Relaxed structures from a DFT study of NH3 adsorbed on fluorinated wurtzite ZnO(0001), with 5.6 bridging F per nm²

They can include metastable forms and reference structures, such as a clean host or a free molecule. Learned potentials proposed many of the starting structures, and made any amorphous part.

A slab (F6H9NO48Zn48), relaxed in r2SCAN+rVV10 with the first 54 atoms held:
112
Lattice="11.174 0 0 -5.587 9.677 0 0 0 28" pbc="T T F"
H 0.863 1.576 5
H 6.45 1.576 5
H 0.863 4.802 5
H 6.45 4.801 5
H 0.863 8.027 5
H 6.45 8.027 5
O 0.86 1.577 5.964
O 6.447 1.577 5.964
O 3.672 3.197 5.997
O 9.259 3.197 5.997
O 0.86 4.803 5.964
O 6.447 4.803 5.964
O -1.915 6.423 5.997
O 3.672 6.423 5.997
O 0.86 8.028 5.964
O 6.447 8.029 5.964
O -1.915 9.648 5.997
O 3.672 9.649 5.997
Zn 4.475 1.585 6.592
Zn 10.062 1.585 6.592
Zn 1.898 3.19 6.626
Zn 7.486 3.19 6.626
Zn -1.112 4.81 6.592
Zn 4.475 4.81 6.592
Zn -3.688 6.416 6.626
Zn 1.899 6.416 6.626
Zn -1.112 8.036 6.592
Zn 4.475 8.036 6.592
Zn -3.688 9.642 6.626
Zn 1.898 9.642 6.626
O 4.606 1.587 8.586
O 10.193 1.587 8.586
O 1.752 3.179 8.559
O 7.339 3.179 8.559
O -0.981 4.812 8.586
O 4.606 4.812 8.586
O 1.752 6.405 8.559
O 7.339 6.405 8.559
O -0.981 8.038 8.586
O 4.606 8.038 8.586
O -3.836 9.63 8.559
O 1.752 9.63 8.559
Zn 3.638 3.2 9.166
Zn 9.225 3.2 9.166
Zn -1.949 6.425 9.166
Zn 3.638 6.425 9.166
Zn -1.949 9.651 9.166
Zn 3.638 9.651 9.166
Zn 0.864 1.565 9.272
Zn 6.451 1.565 9.272
Zn 0.864 4.791 9.272
Zn 6.451 4.79 9.272
Zn 0.864 8.016 9.272
Zn 6.451 8.016 9.272
O 3.586 3.214 11.118
O -1.945 6.381 11.141
O 3.62 6.442 11.114
O 3.594 9.639 11.143
O -2.002 9.662 11.137
O 0.881 1.558 11.237
O 6.409 1.577 11.22
O 9.218 3.175 11.182
O 0.905 4.823 11.218
O 6.467 4.798 11.203
O 6.463 7.991 11.245
O 0.861 8.068 11.201
Zn 4.549 4.817 11.707
Zn -1.037 8.045 11.687
Zn 10.168 1.526 11.765
Zn 4.508 1.615 11.771
Zn -0.967 4.795 11.759
Zn 4.545 8.031 11.781
Zn 1.79 3.195 11.93
Zn 7.338 3.176 11.861
Zn 7.41 6.373 11.898
Zn 1.806 6.467 11.872
Zn -3.805 9.612 11.93
Zn 1.772 9.664 11.923
O 4.592 4.859 13.614
O -1.104 8.042 13.616
O 10.165 1.499 13.749
O 4.378 1.685 13.709
O 4.542 8.062 13.726
O -0.882 4.704 13.751
O 1.825 6.639 13.804
O 7.313 0.07 13.889
O 1.733 3.203 13.886
O 7.376 3.167 13.851
O 7.517 6.28 13.892
O -3.821 9.516 13.944
Zn 9.259 3.14 14.009
Zn -1.751 6.359 14.31
Zn -1.901 9.663 14.324
Zn 3.702 6.389 14.447
Zn 6.383 7.841 14.351
Zn 0.858 1.561 14.478
Zn 6.192 1.63 14.507
Zn 3.64 3.374 14.5
Zn 6.322 4.77 14.507
Zn 0.993 4.983 14.541
Zn 0.678 8.12 14.472
Zn 3.59 9.613 14.455
F -0.179 6.455 15.624
F -0.302 9.654 15.631
F 5.451 3.236 15.655
F 2.762 4.933 15.661
F 5.5 6.542 15.671
F 0.514 1.362 16.31
N 3.959 9.457 16.448
H 10.365 0.413 16.592
H 4.253 8.518 16.706
H 8.805 0.049 17.087
